Relaxed structures: amorphous W62Ta26Al12

A learned potential made each cell by melting and quenching, and DFT then relaxed it at 0 K.

A cell of the glass, with its volume free (12 Al, 26 Ta and 62 W atoms), relaxed in r2SCAN:
100
Lattice="11.8915 0 0 0 11.8915 0 0 0 11.8915" pbc="T T T"
W 10.988 2.097 0.001
W 5.113 9.009 0.134
Ta 3.935 11.516 0.093
Al 1.525 0.896 0.25
W 7.547 7.9 0.537
Ta 10.484 7.111 0.736
W 8.573 0.592 0.846
W 9.311 9.874 0.884
W 3.156 5.28 0.968
W 4.022 2.287 1.115
Ta 1.642 10.362 1.194
W 7.93 5.202 1.297
Ta 1.614 7.584 1.37
W 6.961 2.658 1.522
Ta 5.888 0.145 1.795
Ta 0.465 4.79 1.83
Ta 10.902 0.196 2.194
Al 4.44 7.392 2.212
W 5.285 4.7 2.344
W 11.471 9.285 2.446
W 9.969 2.877 2.47
Al 4.044 10.03 2.541
W 0.874 1.981 2.614
Ta 6.787 9.553 2.581
W 9.014 7.875 3.051
W 3.333 0.637 3.274
W 9.671 5.302 3.324
Ta 8.093 0.972 3.418
W 11.748 6.866 3.438
Ta 2.866 3.453 3.54
W 6.74 6.737 3.529
W 2.558 6.03 3.662
W 5.507 2.229 3.802
W 2.182 8.592 3.812
W 9.308 10.443 3.813
W 7.485 3.941 3.89
W 0.825 11.286 3.974
W 0.041 3.979 4.468
W 5.509 11.338 4.516
W 4.922 8.486 4.587
W 10.724 1.133 4.823
Ta 4.823 5.088 5.063
W 1.725 1.576 5.329
W 10.2 7.893 5.388
W 3.021 10.541 5.42
Ta 7.533 9.065 5.519
W 8.194 6.033 5.57
Al 0.498 9.411 5.681
W 9.38 3.283 5.754
W 0.974 6.896 5.814
Ta 7.538 0.685 5.998
Ta 4.329 2.12 6.125
W 2.022 4.498 6.143
W 9.915 10.437 6.345
W 3.437 7.355 6.373
W 6.534 3.664 6.651
W 11.803 2.709 6.867
W 6.083 6.815 6.931
Al 10.976 5.387 7.013
Ta 0.549 11.726 7.043
Ta 5.163 9.684 7.11
Al 9.934 0.919 7.504
Al 3.229 0.002 7.739
W 4.042 4.805 7.656
Al 2.308 2.466 7.838
W 8.925 7.782 7.763
W 11.469 8.288 7.889
W 5.924 0.457 8.022
Ta 8.377 5.074 8.12
Ta 2.225 9.337 8.085
W 7.936 10.675 8.246
W 7.85 2.179 8.416
Ta 1.656 6.565 8.531
Al 5.376 2.928 8.937
W 10.835 10.554 8.898
Ta 10.198 3.299 9.056
W 4.257 7.439 9.083
W 0.856 4.182 9.199
Al 6.018 5.455 9.317
Ta 0.224 1.34 9.528
Ta 6.747 8.201 9.456
Ta 4.595 10.405 9.6
W 10.796 6.322 9.659
W 1.832 11.173 10.051
Ta 9.203 0.465 10.154
Ta 3.304 1.818 10.236
Al 3.411 4.9 10.198
W 9.362 8.845 10.325
W 8.296 6.152 10.627
W 0.168 8.693 10.836
Al 2.733 8.701 10.883
W 6.183 1.302 10.957
W 8.347 3.073 11.176
W 1.117 6.044 11.201
Ta 7.038 10.584 11.214
W 5.604 3.852 11.531
W 11.293 11.178 11.536
W 5.357 6.458 11.69
W 1.552 3.385 11.785
W 10.463 4.595 11.78

A cell of the glass, with its volume free (12 Al, 26 Ta and 62 W atoms), relaxed in r2SCAN:
100
Lattice="11.8938 0 0 0 11.8938 0 0 0 11.8938" pbc="T T T"
W 3.236 10.439 0.007
Ta 0.59 11.332 0.191
W 6.43 3.343 0.29
W 2.884 6.099 0.295
Ta 8.308 10.232 0.726
Ta 4.752 1.247 0.819
Al 3.884 3.711 0.821
W 10.548 4.806 0.856
W 1.314 4.054 1.014
W 10.793 9.018 0.969
W 8.726 6.907 1.287
W 5.554 10.779 1.328
Ta 11.832 1.793 1.556
Ta 5.646 5.831 1.626
W 7.523 1.193 1.773
Ta 0.682 6.833 1.797
W 3.465 8.184 2.004
Al 2.661 0.122 2.144
Ta 8.152 4.128 2.228
Ta 6.456 8.48 2.175
W 1.315 9.845 2.433
W 3.104 5.385 2.808
Ta 10.492 11.008 2.794
W 9.696 1.852 3.143
Ta 2.834 2.597 3.149
W 5.552 3.352 3.05
Al 10.167 5.999 3.345
W 8.991 8.507 3.253
W 5.147 0.671 3.419
W 0.104 3.964 3.423
Ta 7.57 10.993 3.593
W 11.48 8.246 3.822
Al 4.786 9.893 3.763
W 7.346 6.21 3.867
Al 0.634 1.115 4.094
W 4.724 7.151 4.219
Al 9.114 4.113 4.645
W 2.405 8.693 4.58
Ta 1.518 6.069 4.696
Ta 7.522 1.795 4.839
W 2.931 11.423 4.866
W 6.922 8.73 5.076
W 0.303 10.503 5.094
W 10.123 0.216 5.297
Al 3.967 4.823 5.369
W 9.623 9.485 5.583
Ta 4.294 2.15 5.747
W 5.862 11.509 5.746
Al 10.985 2.519 5.821
W 1.684 3.24 5.779
W 6.649 4.095 5.837
W 11.262 5.089 5.845
W 9.027 6.78 5.978
Ta 0.114 7.905 6.42
W 4.63 9.318 6.419
W 6.012 6.482 6.585
W 1.039 0.682 6.805
W 8.315 11.411 6.935
Ta 3.231 7.202 6.956
Al 2.006 9.833 7.037
Ta 9.047 4.011 7.241
W 3.694 11.813 7.43
Ta 6.355 1.844 7.625
W 1.67 5.228 7.688
W 11.265 10.576 7.687
W 7.188 8.876 7.784
W 4.403 4.453 7.99
W 10.962 6.093 8.211
W 11.821 3.343 8.282
W 9.786 8.562 8.314
Al 6.044 11.116 8.347
Ta 2.595 2.066 8.53
W 8.315 6.388 8.679
Ta 9.32 1.665 8.834
Ta 0.854 8.228 8.951
W 5.756 7.131 9.102
W 3.822 9.309 9.122
Ta 7.12 3.838 9.279
Al 11.824 0.674 9.383
W 8.576 10.792 9.524
W 1.842 10.944 9.49
W 3.014 6.684 9.623
Ta 9.885 4.413 9.947
W 4.321 0.154 10.035
W 4.732 2.642 10.237
W 2.432 4.028 10.308
W 10.976 9.928 10.398
W 0.494 5.633 10.612
Al 8.009 8.209 10.606
Ta 7.067 0.918 10.712
W 4.975 5.18 10.706
Ta 6.131 10.016 10.696
W 11.763 2.663 10.938
W 10.443 7.183 10.895
W 7.761 5.518 11.337
W 1.49 8.478 11.489
W 2.267 1.572 11.574
Ta 4.743 7.932 11.57
W 9.877 0.302 11.653
W 8.993 2.76 11.777

A cell of the glass, with its volume free (12 Al, 26 Ta and 62 W atoms), relaxed in r2SCAN:
100
Lattice="11.8991 0 0 0 11.8991 0 0 0 11.8991" pbc="T T T"
W 3.028 3.192 0.107
Ta 6.95 5.048 0.229
W 3.188 7.891 0.389
Ta 10.257 8.133 0.541
Al 10.281 0.949 0.679
W 7.709 9.261 0.84
W 9.56 5.36 0.877
Al 5.015 9.991 0.855
W 2.397 10.878 0.954
W 0.118 3.79 1.051
W 5.797 2.503 1.182
W 0.295 6.431 1.562
W 7.217 11.74 1.581
Al 10.023 10.503 1.688
W 8.714 2.733 1.773
W 2.574 5.493 2.037
Al 5.177 6.627 1.998
W 7.869 7.022 2.038
W 0.585 9.112 1.972
W 0.287 0.059 2.357
Ta 2.557 1.959 2.474
Ta 4.56 11.655 2.702
Ta 3.364 8.602 2.81
Ta 4.557 4.135 2.925
W 7.325 4.601 2.932
W 5.997 9.04 3.012
W 11.356 2.294 3.182
W 10.343 4.637 3.367
Ta 9.101 0.458 3.5
Ta 10.559 7.348 3.524
W 8.468 9.368 3.524
W 6.243 1.947 3.658
W 2.036 10.85 3.869
W 1.331 4.171 3.985
W 11.059 9.915 4.16
Al 1.225 8.181 4.448
Al 6.702 11.243 4.395
W 6.017 6.722 4.463
W 8.793 2.85 4.704
Ta 3.26 6.076 4.698
W 8.598 5.827 5.001
Ta 1.68 1.665 5.12
W 4.224 0.194 5.181
W 3.966 9.234 5.231
W 4.026 2.939 5.289
Ta 11.295 0.318 5.419
W 6.23 4.319 5.482
Ta 0.025 6 5.731
Al 9.302 8.227 5.722
Al 11.336 3.249 5.795
W 6.673 8.817 5.869
W 8.903 10.945 5.951
Ta 6.899 1.634 6.351
W 1.562 10.889 6.51
W 2.206 7.71 6.827
W 11.559 8.809 6.823
Ta 2 4.063 6.964
W 8.553 4.082 6.976
Ta 4.679 6.757 7.043
W 6.165 10.963 7.06
Al 9.707 1.577 7.179
W 3.445 1.191 7.285
W 7.283 6.611 7.41
Ta 0.555 1.623 7.832
Ta 3.797 10 7.765
Ta 9.904 6.542 7.86
W 5.543 3.725 7.961
Ta 8.755 9.211 8.083
Al 11.017 11.051 8.215
W 10.757 3.868 8.456
Ta 0.751 6.344 8.652
Ta 8.17 11.804 8.682
W 1.369 9.353 8.819
Ta 6.043 8.758 8.877
W 7.968 2.496 9.002
Ta 5.394 0.696 9.107
W 3.306 4.808 9.331
W 1.893 11.857 9.499
W 3.119 2.24 9.579
W 8.273 4.918 9.634
W 5.826 5.971 9.581
W 3.445 7.431 9.61
W 10.844 8.547 9.643
W 10.493 1.146 9.874
W 0.818 3.468 10.068
Ta 8.307 7.457 10.402
W 5.633 3.151 10.507
Ta 3.674 10.042 10.496
W 10.993 5.859 10.655
Al 6.491 10.778 10.834
Ta 9.271 10.543 10.875
W 9.837 3.228 11.148
W 0.949 8.211 11.194
W 7.642 1.338 11.313
W 1.691 5.662 11.299
W 0.007 10.748 11.439
W 5.755 7.851 11.534
W 4.426 0.605 11.826
W 4.333 5.405 11.774
Al 1.152 1.299 11.851

A cell of the glass, with its volume free (12 Al, 26 Ta and 62 W atoms), relaxed in r2SCAN:
100
Lattice="11.8961 0 0 0 11.8961 0 0 0 11.8961" pbc="T T T"
Al 5.833 0.215 0.139
Ta 2.783 7.769 0.059
Ta 7.66 8.92 0.126
Ta 0.228 9.543 0.275
Ta 0.95 0.512 0.402
Ta 3.509 4.909 0.374
Al 7.746 1.741 0.591
W 10.256 1.938 0.696
W 5.32 2.764 1.291
Ta 8.152 6.313 1.273
Al 10.83 4.787 1.357
Ta 3.675 0.079 1.492
W 5.179 7.718 1.75
W 8.387 11.186 1.678
W 2.416 2.517 1.772
Al 0.529 7.295 1.855
Ta 9.892 8.903 1.956
W 5.843 5.265 2.093
W 5.81 10.243 2.157
W 8.395 3.765 2.306
Ta 2.702 9.479 2.258
W 11.096 11.558 2.302
W 11.736 2.387 2.69
W 1.105 4.871 2.864
W 6.39 0.891 2.958
W 3.756 4.35 3.239
W 7.48 8.33 3.189
W 9.025 1.452 3.311
W 2.901 6.935 3.319
W 10.329 6.346 3.404
Ta 1.558 0.059 3.506
W 4.045 1.743 3.685
W 0.016 9.224 3.684
W 6.441 3.417 4.163
Al 7.799 5.863 4.234
Al 9.515 10.808 4.181
W 4.198 11.134 4.177
W 4.737 8.58 4.307
W 1.761 2.718 4.508
Ta 6.924 10.551 4.701
W 0.465 6.913 4.903
Al 4.859 5.992 5.041
Ta 9.549 8.235 5.071
Al 8.931 3.59 5.171
W 2.166 9.585 5.152
W 11.217 1.514 5.348
W 11.665 4.243 5.298
Al 2.31 5.171 5.408
Ta 5.537 0.909 5.835
W 4.249 3.315 5.773
W 8.539 0.944 5.908
W 6.679 7.863 5.908
Ta 11.598 10.816 5.916
W 2.622 0.583 6.153
W 10.001 5.793 6.446
W 6.728 5.129 6.599
Ta 2.794 7.58 6.835
Ta 4.806 9.933 6.864
Ta 8.551 10.091 7.002
Ta 1.568 3.104 7.232
Ta 11.455 8.419 7.219
W 6.882 2.705 7.356
W 10.115 2.675 7.45
Al 0.379 0.761 7.629
W 3.751 4.963 7.605
W 0.852 5.814 7.701
W 8.443 7.405 7.738
Ta 2.047 10.314 7.856
W 6.717 0.092 7.995
Al 4.188 2.094 8.224
W 5.44 6.968 8.175
W 9.875 11.892 8.378
Ta 8.348 4.554 8.68
W 6.657 9.058 9.117
Al 11.62 4.074 9.24
Ta 10.488 6.448 9.191
W 3.85 8.763 9.348
W 2.083 0.919 9.538
W 4.59 11.444 9.472
Ta 5.374 4.46 9.599
W 0.978 8.221 9.571
W 3.058 6.348 9.668
W 0.097 10.854 9.656
W 2.381 3.841 9.765
Ta 9.756 9.164 9.756
W 11.385 1.649 9.942
W 8.812 1.968 10.002
W 6.246 1.971 10.159
Ta 7.663 11.294 10.243
W 7.921 6.713 10.31
W 2.489 10.506 10.939
W 9.646 4.287 11.078
Ta 0.719 5.88 11.125
W 5.466 6.961 11.103
W 3.694 1.964 11.207
W 10.048 11.374 11.459
W 7.06 4.239 11.57
W 4.981 9.677 11.614
W 0.743 3.239 11.799
W 10.314 7.293 11.789

A cell of the glass, with its volume free (12 Al, 26 Ta and 62 W atoms), relaxed in r2SCAN:
100
Lattice="11.8944 0 0 0 11.8944 0 0 0 11.8944" pbc="T T T"
Ta 6.495 2.613 0.013
W 9.609 9.701 0.022
Ta 0.417 10.86 0.069
Ta 11.052 4.645 0.256
W 11.68 7.587 0.308
W 9.226 2.123 0.378
W 6.625 5.784 0.633
W 1.784 3.521 0.673
W 5.09 9.919 0.802
Al 3.908 2.117 1.077
Ta 2.395 8.371 1.055
W 8.708 7.29 1.427
W 3.099 11.354 1.499
Al 5.687 0.355 1.739
W 10.347 0.131 1.774
Al 4.019 6.077 1.766
W 7.747 10.237 1.908
W 1.399 1.323 2.148
Ta 8.702 4.078 2.095
W 1.195 5.786 2.06
W 5.747 3.84 2.313
W 5.782 7.991 2.445
W 10.34 9.273 2.452
W 7.647 1.461 2.734
Al 0.772 10.664 2.693
W 10.565 6.259 2.779
Ta 11.709 3.5 3.118
Ta 2.907 3.931 3.103
W 0.656 8.084 3.249
W 7.265 6.085 3.365
Al 3.538 9.36 3.412
Ta 4.897 1.938 4
W 2.84 6.868 3.997
W 8.193 8.581 3.984
W 8.901 11.459 4.02
Ta 5.847 10.797 4.113
W 11.746 0.84 4.32
W 2.617 11.681 4.259
W 9.492 2.203 4.408
Ta 5.009 5.312 4.532
Ta 7.158 3.589 4.827
W 9.871 4.732 4.783
W 11.051 10.269 4.821
W 2.203 2.233 5.049
W 0.683 5.651 5.076
Ta 10.51 7.681 5.352
Ta 5.706 8.168 5.372
W 1.26 8.999 5.589
Ta 7.17 0.916 5.777
Ta 8.082 6.431 5.994
W 3.646 9.895 6.149
Al 2.942 4.519 6.192
W 4.292 0.656 6.263
W 8.403 9.864 6.261
W 10.229 0.552 6.519
W 1.375 0.018 6.581
Ta 11.834 2.909 6.566
Ta 2.864 7.138 6.79
W 5.069 3.026 6.86
Ta 8.666 3.024 7.171
Al 10.582 5.281 7.202
Ta 5.667 5.767 7.211
W 5.956 10.59 7.199
Al 0.22 7.475 7.538
W 10.851 10.043 7.547
Al 6.964 8.176 7.806
W 2.606 2.334 7.862
W 1.154 5.068 8.07
W 9.575 7.661 8.084
Ta 1.678 9.682 8.163
Ta 8.274 11.889 8.298
W 4.381 8.431 8.438
W 8.327 5.355 8.526
W 3.599 11.61 8.619
W 5.94 1.174 8.782
W 0.467 0.409 9.063
W 10.489 2.949 9.121
Ta 3.679 5.328 9.051
Al 6.223 3.861 9.329
W 8.503 9.591 9.519
W 11.208 5.969 9.728
W 1.822 7.581 9.692
W 5.835 10.023 9.832
Al 8.162 2.092 9.883
Ta 1.087 3.295 9.917
Ta 6.278 6.546 9.888
W 11.4 9.006 9.94
W 4.018 2.515 10.019
W 10.08 0.083 10.388
Ta 2.914 10.021 10.673
W 9.155 7.162 10.77
W 2.167 0.955 11.05
W 8.514 4.551 11.059
W 4.802 0.245 11.205
W 4.342 7.51 11.322
W 1.986 5.8 11.38
W 7.521 11.685 11.487
W 4.42 4.503 11.617
Ta 7.02 8.561 11.723
Al 11.694 1.784 11.858

A cell of the glass, with its volume free (12 Al, 26 Ta and 62 W atoms), relaxed in r2SCAN:
100
Lattice="11.895 0 0 0 11.895 0 0 0 11.895" pbc="T T T"
W 10.95 8.202 0.182
W 5.133 11.773 0.254
Ta 11.446 1.017 0.439
W 3.942 2.355 0.429
W 6.425 9.412 0.522
W 0.619 5.855 0.558
Al 7.969 0.05 0.785
W 8.821 2.813 1.015
Al 2.065 11.13 1.241
W 9.81 6.104 1.271
W 1.619 8.569 1.45
Ta 5.427 4.455 1.493
Ta 3.854 6.932 1.563
Ta 7.038 6.894 1.576
W 11.271 10.577 1.785
W 2.427 4.245 1.919
W 8.765 9.366 1.936
Al 4.096 9.618 2.12
W 1.581 1.58 2.225
Ta 11.307 3.628 2.227
W 6.544 1.901 2.473
Ta 3.968 0.349 2.73
W 11.303 8.013 2.749
W 6.444 11.022 2.746
W 8.124 4.697 2.778
W 8.996 0.165 3.094
W 1.135 6.133 3.236
W 3.929 2.693 3.548
W 6.174 8.557 3.556
Ta 1.466 10.353 3.849
Ta 11.559 0.849 3.953
Ta 8.874 7.482 3.986
W 2.921 8.009 3.989
W 8.944 2.601 4.102
W 6.197 6.103 4.148
Ta 3.715 5.224 4.156
W 10.751 5.463 4.348
Al 10.501 10.123 4.251
Ta 1.222 3.387 4.518
W 6.234 3.5 4.581
Ta 4.565 10.352 4.737
W 6.71 0.808 5.009
W 7.808 10.171 4.954
W 2.355 0.687 5.152
Al 0.332 8.219 5.353
W 8.443 5.125 5.606
W 9.482 0.338 5.742
W 10.682 3.317 5.848
Ta 1.733 5.969 5.912
W 3.287 3.079 6.173
Ta 4.428 7.473 6.194
W 7.395 7.459 6.301
Al 9.788 8.962 6.405
W 4.525 0.387 6.559
Al 0.344 1.487 6.622
Ta 2.704 9.75 6.577
W 8.13 2.804 6.741
Ta 0.077 10.773 6.662
Ta 5.875 5.073 6.82
W 5.986 9.694 7.024
Ta 10.709 6.418 7.107
W 5.479 2.599 7.385
Al 0.993 3.851 7.38
W 7.062 0.289 7.657
W 2.332 0.586 8.032
W 1.358 7.482 7.991
W 9.942 1.351 8.068
W 9.1 10.738 8.327
Al 10.338 4.023 8.487
Ta 8.146 5.476 8.6
Ta 3.446 5.72 8.604
W 8.573 8.201 8.607
W 6.055 7.018 8.69
W 3.87 8.418 8.803
Al 11.15 8.969 9.086
Al 1.788 10.028 9.103
W 4.357 10.986 9.053
Ta 2.916 3.058 9.323
Ta 7.739 2.794 9.418
W 11.588 11.637 9.403
W 0.209 2.307 9.558
W 5.023 1.514 9.749
W 0.819 5.055 9.672
W 6.382 9.441 9.758
Ta 10.497 6.411 10.132
W 5.445 4.221 10.194
W 7.084 11.839 10.288
W 9.423 1.218 10.648
W 1.852 7.485 10.662
Ta 2.318 0.543 10.791
Ta 9.277 10.143 11.017
W 5.085 6.955 11.104
W 8.187 7.607 11.126
W 10.548 3.872 11.267
W 3.161 5.073 11.345
W 0.526 10.161 11.349
Ta 3.555 9.51 11.369
W 7.741 4.973 11.534
Al 6.549 2.319 11.771
W 1.269 3.136 11.775
